Relaxed crystal structures

KHF2 (I4/mcm), relaxed in r2SCAN+rVV10:
{"group": "I4/mcm", "cell": {"a": 5.574, "c": 6.652}, "sites": [["K", "4a", 0, 0, 0.25], ["H", "4d", 0, 0.5, 0], ["F", "8h", 0.1444, 0.6444, 0]]}

KH4F5 (I41/a), relaxed in r2SCAN+rVV10:
{"group": "I4_1/a", "origin": 2, "cell": {"a": 6.145, "c": 12.608}, "sites": [["K", "4b", 0, 0.25, 0.625], ["F", "4a", 0, 0.25, 0.125], ["F", "16f", 0.2109, 0.5029, 0.2314], ["H", "16f", 0.1255, 0.4008, 0.1899]]}

KH4F5 (P422), relaxed in r2SCAN+rVV10:
{"group": "P422", "cell": {"a": 6.441, "c": 6.034}, "sites": [["K", "1a", 0, 0, 0], ["K", "1d", 0.5, 0.5, 0.5], ["F", "2e", 0.5, 0, 0], ["F", "8p", 0.2933, 0.2264, 0.2377], ["H", "8p", 0.3869, 0.1436, 0.1494]]}

KH4F5 (C2221), relaxed in r2SCAN+rVV10:
{"group": "C222_1", "cell": {"a": 8.854, "b": 6.173, "c": 9.065}, "sites": [["K", "4a", 0.2858, 0, 0], ["F", "4b", 0, 0.0025, 0.25], ["F", "8c", 0.2164, 0.2485, 0.253], ["F", "8c", 0.0117, 0.7733, 0.0327], ["H", "8c", 0.1303, 0.153, 0.2581], ["H", "8c", 0.001, 0.8618, 0.1203]]}

KH2F3 (P3121), relaxed in r2SCAN+rVV10:
{"group": "P3_121", "cell": {"a": 4.445, "c": 15.099}, "sites": [["K", "3a", 0.267, 0, "1/3"], ["F", "3b", 0.8744, 0, "5/6"], ["F", "6c", 0.0921, 0.4464, 0.9363], ["H", "6c", 1.0046, 0.2679, 0.8875]]}
